Relaxed point defects in HfTi2WC4 (P63/mmc)

Each is one defect in a periodic cell, named by the atoms that it adds and removes. Nearby atoms may have rearranged, and its site needn't be the most stable one. Unless it was free, the lattice is the bulk crystal's, which may come from another functional.

Cu in place of one Hf atom (C56CuHf13Ti28W14, net moment 1.1 μB), relaxed in r2SCAN:
112
Lattice="6.2042 5.373 0 1.5511 -8.0595 0 -13.9595 -8.0595 -20.5288" pbc="T T T"
C -10.857 -11.641 -19.155
C -9.295 -8.96 -19.154
C -10.867 -6.276 -19.154
C -7.757 -6.257 -19.154
C -7.753 -11.64 -19.123
C -12.412 -8.953 -19.124
C -6.204 -8.958 -19.124
Ti -9.312 -12.541 -17.909
Ti -10.851 -9.853 -17.909
Ti -7.74 -9.856 -17.916
Ti -4.666 -9.861 -17.916
Ti -9.306 -7.164 -17.902
Ti -6.205 -7.157 -17.909
Ti -7.759 -4.461 -17.916
C -9.313 -10.744 -16.656
C -6.204 -10.746 -16.662
C -10.853 -8.063 -16.655
C -7.755 -8.054 -16.655
C -4.649 -8.054 -16.656
C -9.312 -5.376 -16.655
C -6.202 -5.38 -16.656
W -7.757 -11.642 -15.397
W -9.305 -8.955 -15.394
W -6.204 -8.953 -15.397
W -3.103 -8.956 -15.394
W -7.757 -6.268 -15.394
W -4.653 -6.269 -15.39
W -6.203 -3.583 -15.397
C -6.204 -10.746 -14.139
C -7.755 -8.058 -14.135
C -4.654 -8.06 -14.134
C -9.308 -5.373 -14.135
C -6.205 -5.372 -14.134
C -3.102 -5.373 -14.134
C -4.653 -2.688 -14.135
Ti -7.755 -9.851 -12.898
Ti -4.654 -9.851 -12.899
Ti -6.205 -7.163 -12.896
Ti -3.103 -7.165 -12.896
Ti -7.756 -4.477 -12.899
Ti -4.652 -4.478 -12.896
Ti -3.102 -1.791 -12.896
C -6.204 -8.955 -11.645
C -3.102 -8.955 -11.644
C -4.653 -6.268 -11.643
C -1.551 -6.268 -11.645
C -6.204 -3.582 -11.644
C -3.102 -3.582 -11.644
C -1.551 -0.896 -11.644
Hf -4.653 -8.06 -10.264
Hf -1.551 -8.059 -10.264
Hf -6.204 -5.373 -10.264
Hf -3.102 -5.373 -10.264
Hf 0 -5.373 -10.265
Hf -4.653 -2.687 -10.264
Hf -1.551 -2.686 -10.265
C -4.653 -9.85 -8.885
C -3.102 -7.164 -8.885
C 0 -7.164 -8.885
C -4.653 -4.478 -8.884
C -1.551 -4.478 -8.886
C -3.102 -1.791 -8.885
C 0 -1.791 -8.884
Ti -3.102 -8.955 -7.633
Ti -1.552 -6.268 -7.633
Ti 1.551 -6.269 -7.63
Ti -3.101 -3.581 -7.633
Ti 0.001 -3.583 -7.633
Ti -1.55 -0.895 -7.63
Ti 1.551 -0.895 -7.63
C -1.552 -8.058 -6.394
C -3.103 -5.373 -6.394
C 0.001 -5.374 -6.394
C 3.104 -5.373 -6.394
C -1.551 -2.686 -6.395
C 1.551 -2.688 -6.394
C 0 0 -6.39
W -0.001 -7.163 -5.132
W -1.551 -4.477 -5.138
W 1.552 -4.478 -5.134
W -3.101 -1.79 -5.134
W 0 -1.793 -5.132
W 3.101 -1.791 -5.134
W 1.553 0.896 -5.132
C -0.002 -5.366 -3.873
C 3.107 -5.37 -3.874
C -1.556 -2.692 -3.873
C 1.551 -2.692 -3.874
C 4.649 -2.683 -3.874
C 0 0 -3.867
C 3.109 -0.002 -3.873
Ti 1.554 -6.285 -2.612
Ti 0.001 -3.589 -2.62
Ti 3.102 -3.582 -2.626
Ti -1.539 -0.885 -2.612
Ti 1.536 -0.89 -2.613
Ti 4.647 -0.893 -2.62
Ti 3.108 1.795 -2.62
C 1.553 -4.489 -1.375
C 4.663 -4.47 -1.375
C 0 -1.788 -1.405
C 3.091 -1.786 -1.375
C 6.208 -1.793 -1.404
C 1.549 0.894 -1.406
C 4.653 0.895 -1.373
Hf 3.077 -5.408 0
Hf 4.696 -2.691 0
Hf 1.534 -2.647 0
Cu 0 0 0
Hf 3.06 0.004 0
Hf 6.222 -0.039 0
Hf 4.678 2.721 0

Cu in place of one Ti atom (C56CuHf14Ti27W14, net moment 1.3 μB), relaxed in r2SCAN:
112
Lattice="6.2042 5.373 0 1.5511 -8.0595 0 -13.9595 -8.0595 -20.5288" pbc="T T T"
Hf -10.856 -13.434 -20.512
Hf -12.407 -10.754 -20.519
Hf -9.306 -10.746 -20.507
Hf -6.204 -10.744 -20.512
Hf -10.859 -8.061 -20.512
Hf -7.762 -8.057 -20.519
Hf -9.301 -5.368 -20.519
C -12.409 -9.004 -19.175
C -6.246 -8.931 -19.175
C -10.815 -6.244 -19.175
C -10.853 -11.656 -19.14
C -7.745 -11.631 -19.14
C -9.321 -8.952 -19.14
C -7.755 -6.269 -19.147
Cu -4.652 -9.851 -18.165
Ti -9.319 -12.557 -17.885
Ti -7.731 -9.852 -17.885
Ti -10.868 -9.829 -17.885
Ti -9.33 -7.158 -17.891
Ti -6.197 -7.188 -17.891
Ti -7.738 -4.46 -17.891
C -7.748 -8.063 -16.651
C -9.313 -5.378 -16.651
C -6.205 -5.365 -16.651
C -9.306 -10.746 -16.644
C -6.196 -10.742 -16.635
C -10.865 -8.054 -16.635
C -4.654 -8.069 -16.635
W -7.769 -11.653 -15.382
W -9.29 -8.961 -15.382
W -6.199 -8.955 -15.402
W -3.105 -8.96 -15.401
W -7.756 -6.269 -15.396
W -4.657 -6.251 -15.382
W -6.208 -3.578 -15.402
C -6.211 -10.751 -14.139
C -7.745 -8.063 -14.133
C -4.654 -8.052 -14.139
C -9.314 -5.38 -14.133
C -6.207 -5.362 -14.133
C -3.102 -5.373 -14.126
C -4.646 -2.69 -14.139
Ti -7.754 -9.852 -12.895
Ti -4.653 -9.851 -12.906
Ti -6.206 -7.164 -12.898
Ti -3.105 -7.164 -12.895
Ti -7.755 -4.478 -12.898
Ti -4.652 -4.476 -12.895
Ti -3.102 -1.79 -12.898
C -6.204 -8.954 -11.644
C -3.102 -8.956 -11.644
C -4.653 -6.268 -11.642
C -1.551 -6.268 -11.642
C -6.205 -3.582 -11.644
C -3.102 -3.582 -11.642
C -1.551 -0.895 -11.644
Hf -4.653 -8.06 -10.269
Hf -1.551 -8.06 -10.268
Hf -6.204 -5.373 -10.268
Hf -3.102 -5.373 -10.266
Hf 0 -5.373 -10.269
Hf -4.653 -2.686 -10.269
Hf -1.551 -2.687 -10.268
C -4.653 -9.85 -8.884
C -3.102 -7.164 -8.884
C 0 -7.164 -8.885
C -4.653 -4.477 -8.884
C -1.551 -4.477 -8.884
C -3.102 -1.791 -8.884
C 0 -1.791 -8.884
Ti -3.102 -8.955 -7.635
Ti -1.551 -6.268 -7.634
Ti 1.551 -6.268 -7.635
Ti -3.102 -3.582 -7.634
Ti 0 -3.582 -7.634
Ti -1.551 -0.896 -7.634
Ti 1.551 -0.896 -7.634
C -1.551 -8.06 -6.394
C -3.102 -5.373 -6.393
C 0 -5.373 -6.393
C 3.102 -5.373 -6.393
C -1.551 -2.687 -6.393
C 1.551 -2.686 -6.393
C 0 0 -6.393
W 0 -7.164 -5.132
W -1.551 -4.478 -5.132
W 1.552 -4.477 -5.132
W -3.102 -1.791 -5.132
W 0 -1.791 -5.132
W 3.102 -1.791 -5.132
W 1.551 0.895 -5.132
C 0.001 -5.374 -3.871
C 3.103 -5.374 -3.869
C -1.552 -2.687 -3.871
C 1.552 -2.686 -3.871
C 4.653 -2.687 -3.871
C 0 0.001 -3.869
C 3.101 -0.001 -3.868
Ti 1.549 -6.271 -2.625
Ti 0 -3.582 -2.63
Ti 3.104 -3.583 -2.623
Ti -1.551 -0.894 -2.623
Ti 1.554 -0.896 -2.625
Ti 4.652 -0.897 -2.623
Ti 3.101 1.794 -2.625
C 1.552 -4.475 -1.381
C 4.654 -4.476 -1.379
C -0.002 -1.792 -1.38
C 3.103 -1.793 -1.379
C 6.202 -1.792 -1.379
C 1.551 0.895 -1.373
C 4.655 0.894 -1.38

Cu in place of one W atom (C56CuHf14Ti28W13), relaxed in r2SCAN:
112
Lattice="6.2042 5.373 0 1.5511 -8.0595 0 -13.9595 -8.0595 -20.5288" pbc="T T T"
Hf -10.867 -13.427 -20.511
Hf -12.413 -10.744 -20.521
Hf -9.309 -10.739 -20.525
Hf -6.207 -10.739 -20.51
Hf -10.864 -8.053 -20.518
Hf -7.759 -8.058 -20.516
C -10.866 -6.255 -19.156
C -10.848 -11.637 -19.143
C -7.749 -11.643 -19.144
C -12.414 -8.96 -19.145
C -9.313 -8.95 -19.145
C -6.212 -8.95 -19.121
C -7.754 -6.265 -19.149
Ti -9.295 -12.514 -17.928
Ti -10.856 -9.857 -17.911
Ti -7.757 -9.805 -17.852
Ti -4.665 -9.843 -17.859
Ti -9.333 -7.151 -17.908
Ti -6.245 -7.182 -17.853
Ti -7.758 -4.489 -17.922
C -9.287 -10.739 -16.661
C -10.863 -8.049 -16.659
C -7.807 -8.028 -16.664
C -9.301 -5.365 -16.691
C -6.198 -5.398 -16.663
C -6.176 -10.795 -16.627
C -4.6 -8.051 -16.626
W -7.768 -11.678 -15.396
Cu -5.783 -9.197 -15.396
W -9.319 -8.938 -15.396
W -3.029 -8.932 -15.396
W -7.765 -6.261 -15.396
W -4.614 -6.238 -15.396
W -6.174 -3.656 -15.396
C -6.177 -10.796 -14.164
C -4.599 -8.051 -14.165
C -7.806 -8.028 -14.128
C -9.3 -5.366 -14.101
C -6.198 -5.397 -14.128
C -3.083 -5.366 -14.131
C -4.659 -2.676 -14.133
Ti -7.756 -9.805 -12.94
Ti -4.665 -9.843 -12.933
Ti -6.245 -7.182 -12.938
Ti -3.09 -7.141 -12.864
Ti -7.757 -4.489 -12.87
Ti -4.652 -4.484 -12.881
Ti -3.129 -1.778 -12.883
C -6.212 -8.95 -11.671
C -3.111 -8.942 -11.636
C -4.644 -6.264 -11.649
C -1.545 -6.27 -11.648
C -6.21 -3.587 -11.646
C -3.109 -3.577 -11.646
C -1.55 -0.892 -11.643
Hf -4.663 -8.053 -10.281
Hf -1.557 -8.057 -10.259
Hf -6.209 -5.37 -10.27
Hf -3.105 -5.365 -10.266
Hf -0.003 -5.366 -10.281
Hf -4.66 -2.679 -10.273
Hf -1.555 -2.684 -10.276
C -4.659 -9.845 -8.89
C -3.107 -7.158 -8.884
C -0.002 -7.158 -8.884
C -4.657 -4.474 -8.885
C -1.553 -4.473 -8.891
C -3.106 -1.787 -8.885
C -0.005 -1.788 -8.888
Ti -3.106 -8.951 -7.637
Ti -1.552 -6.265 -7.638
Ti 1.548 -6.264 -7.639
Ti -3.105 -3.577 -7.636
Ti -0.001 -3.578 -7.639
Ti -1.553 -0.892 -7.637
Ti 1.549 -0.892 -7.638
C -1.554 -8.055 -6.394
C -3.105 -5.369 -6.393
C -0.004 -5.368 -6.394
C 3.099 -5.369 -6.394
C -1.554 -2.683 -6.395
C 1.547 -2.682 -6.395
C -0.003 0.005 -6.393
W -0.003 -7.16 -5.131
W -1.554 -4.473 -5.132
W 1.549 -4.473 -5.131
W -3.105 -1.787 -5.132
W -0.002 -1.787 -5.132
W 3.1 -1.787 -5.131
W 1.548 0.9 -5.13
C -0.003 -5.369 -3.868
C 3.099 -5.369 -3.868
C -1.554 -2.682 -3.87
C 1.548 -2.682 -3.87
C 4.65 -2.682 -3.87
C -0.004 0.005 -3.868
C 3.099 0.004 -3.868
Ti 1.55 -6.265 -2.624
Ti -0.002 -3.579 -2.627
Ti 3.1 -3.579 -2.625
Ti -1.553 -0.892 -2.625
Ti 1.548 -0.892 -2.623
Ti 4.65 -0.891 -2.626
Ti 3.098 1.794 -2.626
C 1.546 -4.475 -1.375
C 4.648 -4.472 -1.379
C -0.002 -1.785 -1.379
C 3.099 -1.788 -1.377
C 6.202 -1.786 -1.372
C 1.545 0.901 -1.373
C 4.65 0.899 -1.378
Hf 4.647 2.689 -0.004

Cu in place of one C atom (C55CuHf14Ti28W14), relaxed in r2SCAN:
112
Lattice="6.2042 5.373 0 1.5511 -8.0595 0 -13.9595 -8.0595 -20.5288" pbc="T T T"
Hf -6.204 -10.746 -20.512
C -10.857 -11.641 -19.168
C -7.759 -11.641 -19.156
C -12.407 -8.959 -19.156
C -6.201 -8.951 -19.157
C -9.315 -8.948 -19.17
C -10.847 -6.264 -19.17
C -7.756 -6.279 -19.17
Ti -7.882 -9.775 -17.999
Ti -4.524 -9.778 -17.999
Ti -7.757 -4.625 -17.999
Ti -9.289 -12.505 -17.906
Ti -10.893 -9.852 -17.906
Ti -9.306 -7.164 -17.907
Ti -6.185 -7.194 -17.906
C -9.324 -10.754 -16.654
Cu -6.203 -10.746 -16.668
C -7.755 -8.034 -16.65
C -4.652 -8.041 -16.654
C -9.328 -5.385 -16.65
C -6.188 -5.384 -16.654
C -10.836 -8.073 -16.65
W -9.279 -8.952 -15.383
W -3.113 -8.981 -15.383
W -4.653 -6.269 -15.374
W -7.772 -6.246 -15.382
W -7.904 -11.722 -15.321
W -6.2 -8.787 -15.321
W -6.061 -3.672 -15.32
C -6.204 -10.746 -14.269
C -7.767 -8.026 -14.097
C -4.644 -8.042 -14.083
C -9.33 -5.4 -14.097
C -6.193 -5.39 -14.083
C -3.122 -5.375 -14.083
C -4.618 -2.694 -14.097
Ti -7.743 -9.859 -12.891
Ti -4.667 -9.857 -12.89
Ti -3.113 -7.177 -12.86
Ti -6.21 -7.148 -12.86
Ti -7.754 -4.462 -12.89
Ti -4.637 -4.481 -12.86
Ti -3.102 -1.791 -12.871
C -6.204 -8.962 -11.631
C -3.109 -8.958 -11.626
C -4.653 -6.269 -11.616
C -1.545 -6.266 -11.63
C -6.21 -3.579 -11.63
C -3.097 -3.586 -11.626
C -1.55 -0.889 -11.626
Hf -4.655 -8.062 -10.256
Hf -1.552 -8.06 -10.261
Hf -6.205 -5.37 -10.256
Hf -3.099 -5.374 -10.256
Hf 0 -5.373 -10.262
Hf -4.653 -2.687 -10.261
Hf -1.551 -2.686 -10.261
C -4.653 -9.852 -8.876
C -3.102 -7.165 -8.875
C -0.001 -7.163 -8.876
C -4.653 -4.477 -8.874
C -1.55 -4.477 -8.876
C -3.102 -1.791 -8.877
C -0.001 -1.791 -8.874
Ti -3.102 -8.955 -7.633
Ti -1.551 -6.269 -7.634
Ti 1.551 -6.268 -7.634
Ti -3.103 -3.581 -7.633
Ti 0 -3.582 -7.634
Ti -1.551 -0.896 -7.633
Ti 1.551 -0.895 -7.633
C -1.552 -8.059 -6.394
C -3.102 -5.373 -6.394
C 0 -5.373 -6.394
C 3.102 -5.373 -6.394
C -1.551 -2.686 -6.395
C 1.551 -2.687 -6.394
C 0 0 -6.393
W 0 -7.163 -5.134
W -1.551 -4.477 -5.137
W 1.551 -4.477 -5.134
W -3.102 -1.791 -5.134
W 0 -1.791 -5.133
W 3.102 -1.791 -5.134
W 1.551 0.895 -5.133
C -0.001 -5.373 -3.878
C 3.102 -5.372 -3.877
C -1.551 -2.687 -3.878
C 1.551 -2.687 -3.877
C 4.653 -2.686 -3.877
C 0 0 -3.875
C 3.102 0.001 -3.878
Ti 1.551 -6.274 -2.636
Ti 0.002 -3.581 -2.641
Ti 3.102 -3.582 -2.64
Ti -1.546 -0.893 -2.636
Ti 1.547 -0.893 -2.635
Ti 4.653 -0.897 -2.642
Ti 3.1 1.792 -2.641
C 1.549 -4.48 -1.395
C 4.656 -4.478 -1.395
C 0.002 -1.787 -1.397
C 3.101 -1.788 -1.395
C 6.207 -1.794 -1.397
C 1.548 0.895 -1.397
C 4.653 0.896 -1.396
Hf 3.101 -5.363 -0.022
Hf 1.56 -2.69 -0.022
Hf 4.646 -2.692 -0.022
Hf 3.099 0.001 -0.038
Hf 6.205 -0.003 -0.038
Hf 4.655 2.689 -0.038
